Relaxed structures: P-4m2 CdZnTe2(112) [zincblende (110)] on P-3m1 MgCl2(0001)

2 cells of CdZnTe2(112) on 10 of MgCl2(0001), with [1-10] along [1-100]; the film is strained by +1.1% and −0.1% in the plane and −0.2% along its normal. The learned potential PET-MAD placed the film on the substrate, for up to three pairs of terminations. DFT then relaxed up to 6 Å on each side of the interface, with the rest of the substrate held and the rest of the film rigid, and the same atoms of each slab alone.

The interface (20 Cd, 80 Cl, 40 Mg, 40 Te and 20 Zn atoms), relaxed in r2SCAN+rVV10:
200
Lattice="0 6.261 0 -18.0738 0 0 0 0 57.6" pbc="T T F"
Cl -16.27 1.04 6.758
Cl -12.655 1.04 6.758
Cl -9.04 1.04 6.758
Cl -5.426 1.04 6.758
Cl -1.811 1.04 6.758
Cl -14.463 4.17 6.758
Cl -10.848 4.17 6.758
Cl -7.233 4.17 6.758
Cl -3.618 4.17 6.758
Cl -0.004 4.17 6.758
Mg -16.273 3.126 8.137
Mg -12.658 3.126 8.137
Mg -9.043 3.126 8.137
Mg -5.429 3.126 8.137
Mg -1.814 3.126 8.137
Mg -14.466 6.256 8.137
Mg -10.851 6.256 8.137
Mg -7.236 6.256 8.137
Mg -3.621 6.256 8.137
Mg -0.006 6.256 8.137
Cl -14.464 2.082 9.501
Cl -10.849 2.082 9.501
Cl -7.234 2.082 9.501
Cl -3.62 2.082 9.501
Cl -0.005 2.082 9.501
Cl -16.271 5.213 9.501
Cl -12.656 5.213 9.501
Cl -9.042 5.213 9.501
Cl -5.427 5.213 9.501
Cl -1.812 5.213 9.501
Cl -16.266 1.044 12.594
Cl -12.652 1.044 12.594
Cl -9.037 1.044 12.594
Cl -5.422 1.044 12.594
Cl -1.807 1.044 12.594
Cl -14.459 4.174 12.594
Cl -10.844 4.174 12.594
Cl -7.229 4.174 12.594
Cl -3.615 4.174 12.594
Cl 0 4.174 12.594
Mg -14.459 0 13.96
Mg -10.844 0 13.96
Mg -7.229 0 13.96
Mg -3.615 0 13.96
Mg 0 0 13.96
Mg -16.266 3.13 13.96
Mg -12.652 3.13 13.96
Mg -9.037 3.13 13.96
Mg -5.422 3.13 13.96
Mg -1.807 3.13 13.96
Cl -14.459 2.087 15.327
Cl -10.844 2.087 15.327
Cl -7.229 2.087 15.327
Cl -3.615 2.087 15.327
Cl 0 2.087 15.327
Cl -16.266 5.218 15.327
Cl -12.652 5.218 15.327
Cl -9.037 5.218 15.327
Cl -5.422 5.218 15.327
Cl -1.807 5.218 15.327
Cl -16.266 1.044 18.439
Cl -12.652 1.044 18.439
Cl -9.037 1.044 18.439
Cl -5.422 1.044 18.439
Cl -1.807 1.044 18.439
Cl -14.459 4.174 18.439
Cl -10.844 4.174 18.439
Cl -7.229 4.174 18.439
Cl -3.615 4.174 18.439
Cl 0 4.174 18.439
Mg -14.459 0 19.805
Mg -10.844 0 19.805
Mg -7.229 0 19.805
Mg -3.615 0 19.805
Mg 0 0 19.805
Mg -16.266 3.13 19.805
Mg -12.652 3.13 19.805
Mg -9.037 3.13 19.805
Mg -5.422 3.13 19.805
Mg -1.807 3.13 19.805
Cl -14.459 2.087 21.171
Cl -10.844 2.087 21.171
Cl -7.229 2.087 21.171
Cl -3.615 2.087 21.171
Cl 0 2.087 21.171
Cl -16.266 5.218 21.171
Cl -12.652 5.218 21.171
Cl -9.037 5.218 21.171
Cl -5.422 5.218 21.171
Cl -1.807 5.218 21.171
Cl -9.04 1.032 24.243
Cl -5.423 1.027 24.231
Cl -1.8 1.037 24.245
Cl -7.234 4.147 24.221
Cl -18.072 4.184 24.244
Cl -14.462 4.197 24.244
Cl -10.842 4.173 24.237
Cl -3.613 4.158 24.221
Cl -16.27 1.047 24.261
Cl -12.653 1.045 24.254
Mg -14.459 0.009 25.64
Mg -0.002 0.002 25.639
Mg -16.269 3.149 25.609
Mg -12.649 3.142 25.605
Mg -9.038 3.117 25.607
Mg -5.423 3.11 25.593
Mg -1.809 3.127 25.603
Mg -7.23 6.237 25.598
Mg -3.616 6.243 25.604
Mg -10.844 6.256 25.625
Cl -5.43 5.179 26.946
Cl -18.07 2.104 26.993
Cl -14.463 2.121 26.971
Cl -10.85 2.09 26.991
Cl -7.232 2.064 26.989
Cl -3.61 2.076 26.972
Cl -16.27 5.227 27.012
Cl -12.64 5.215 26.99
Cl -9.023 5.193 26.965
Cl -1.825 5.202 26.974
Te -14.085 0.529 30.306
Te -5.04 0.568 30.3
Te -9.828 0.319 30.437
Te -0.778 0.323 30.446
Cd -16.501 1.65 31.047
Cd -7.477 1.659 31.02
Zn -11.919 1.678 31.14
Zn -2.866 1.692 31.145
Cd -5.206 5.292 32.631
Te -11.88 3.718 32.73
Te -2.845 3.73 32.734
Cd -14.238 5.278 32.652
Zn -9.705 5.277 32.712
Zn -0.669 5.28 32.72
Te -16.586 3.717 32.882
Te -7.547 3.717 32.87
Te -9.652 0.568 34.89
Te -0.618 0.573 34.894
Te -5.336 0.532 35.047
Zn -16.517 2.119 35.014
Cd -12.025 2.089 35.027
Zn -7.479 2.123 35.008
Cd -2.996 2.091 35.025
Te -14.37 0.535 35.053
Te -16.463 3.703 37.13
Te -7.426 3.703 37.13
Zn -14.298 5.255 37.221
Cd -9.785 5.251 37.217
Zn -5.261 5.255 37.221
Cd -0.748 5.251 37.217
Te -12.137 3.699 37.312
Te -3.1 3.699 37.312
Te -14.245 0.573 39.36
Te -5.208 0.573 39.36
Cd -16.603 2.121 39.448
Cd -7.566 2.121 39.448
Te -9.919 0.569 39.543
Te -0.882 0.569 39.543
Zn -12.08 2.125 39.452
Zn -3.043 2.125 39.452
Te -12.026 3.703 41.591
Te -2.99 3.703 41.591
Cd -14.385 5.251 41.679
Zn -9.862 5.255 41.683
Cd -5.348 5.251 41.679
Zn -0.825 5.255 41.683
Te -16.737 3.699 41.774
Te -7.7 3.699 41.774
Te -9.808 0.573 43.822
Te -0.771 0.573 43.822
Zn -16.68 2.125 43.914
Cd -12.167 2.121 43.91
Zn -7.644 2.125 43.914
Cd -3.13 2.121 43.91
Te -14.519 0.569 44.005
Te -5.482 0.569 44.005
Te -16.627 3.703 46.053
Te -7.59 3.703 46.053
Zn -14.462 5.255 46.145
Cd -9.949 5.251 46.141
Zn -5.425 5.255 46.145
Cd -0.912 5.251 46.141
Te -12.301 3.699 46.252
Te -3.264 3.699 46.252
Te -14.421 0.612 48.249
Te -5.384 0.612 48.249
Te -10.079 0.6 48.434
Te -1.042 0.6 48.434
Zn -12.252 2.147 48.43
Zn -3.215 2.147 48.43
Cd -16.769 2.19 48.462
Cd -7.732 2.19 48.462
Zn -10.047 4.81 50.019
Zn -1.01 4.81 50.019
Cd -14.508 4.786 50.064
Cd -5.471 4.786 50.064
Te -12.153 3.462 50.706
Te -3.116 3.462 50.706
Te -16.915 3.662 50.856
Te -7.878 3.662 50.856

The strained slab of P-4m2 CdZnTe2(112) [zincblende (110)] alone (20 Cd, 40 Te and 20 Zn atoms), relaxed in r2SCAN+rVV10:
80
Lattice="0 6.261 0 -18.0738 0 0 0 0 33.6" pbc="T T F"
Te -14.085 0.517 6.509
Te -5.048 0.516 6.508
Te -9.819 0.302 6.678
Te -0.784 0.301 6.677
Cd -16.498 1.621 7.315
Cd -7.46 1.623 7.314
Zn -11.924 1.658 7.37
Zn -2.887 1.659 7.37
Cd -14.239 5.274 8.876
Cd -5.201 5.274 8.875
Te -11.892 3.701 8.967
Te -2.854 3.702 8.967
Zn -9.718 5.253 8.952
Zn -0.681 5.253 8.952
Te -16.589 3.713 9.129
Te -7.552 3.714 9.128
Te -9.663 0.564 11.123
Te -0.626 0.564 11.123
Te -14.385 0.533 11.288
Te -5.348 0.533 11.287
Zn -16.528 2.116 11.258
Cd -12.034 2.082 11.273
Zn -7.491 2.116 11.257
Cd -2.997 2.082 11.272
Te -16.487 3.706 13.365
Te -7.45 3.706 13.365
Te -12.161 3.702 13.548
Te -3.124 3.702 13.548
Zn -14.322 5.258 13.457
Cd -9.809 5.254 13.453
Zn -5.285 5.258 13.457
Cd -0.772 5.254 13.453
Te -14.269 0.576 15.596
Te -5.232 0.576 15.596
Cd -16.628 2.124 15.684
Zn -12.104 2.128 15.688
Cd -7.591 2.124 15.684
Zn -3.067 2.128 15.688
Te -9.943 0.572 15.779
Te -0.906 0.572 15.779
Te -12.051 3.706 17.827
Te -3.014 3.706 17.827
Cd -14.41 5.254 17.915
Zn -9.886 5.258 17.919
Cd -5.373 5.254 17.915
Zn -0.849 5.258 17.919
Te -16.762 3.702 18.01
Te -7.725 3.702 18.01
Te -9.833 0.576 20.058
Te -0.796 0.576 20.058
Zn -16.705 2.128 20.15
Cd -12.191 2.124 20.146
Zn -7.668 2.128 20.15
Cd -3.155 2.124 20.146
Te -14.544 0.572 20.241
Te -5.507 0.572 20.241
Te -16.651 3.706 22.289
Te -7.614 3.706 22.289
Zn -14.487 5.258 22.381
Cd -9.973 5.254 22.377
Zn -5.45 5.258 22.381
Cd -0.936 5.254 22.377
Te -12.325 3.702 22.488
Te -3.288 3.702 22.488
Te -14.446 0.615 24.485
Te -5.409 0.615 24.485
Te -10.104 0.603 24.67
Te -1.067 0.603 24.67
Cd -16.793 2.193 24.698
Zn -12.277 2.15 24.666
Cd -7.756 2.193 24.698
Zn -3.24 2.15 24.666
Cd -14.533 4.789 26.3
Zn -10.072 4.813 26.254
Cd -5.496 4.789 26.3
Zn -1.035 4.813 26.254
Te -12.177 3.465 26.942
Te -3.14 3.465 26.942
Te -16.939 3.665 27.092
Te -7.903 3.665 27.092
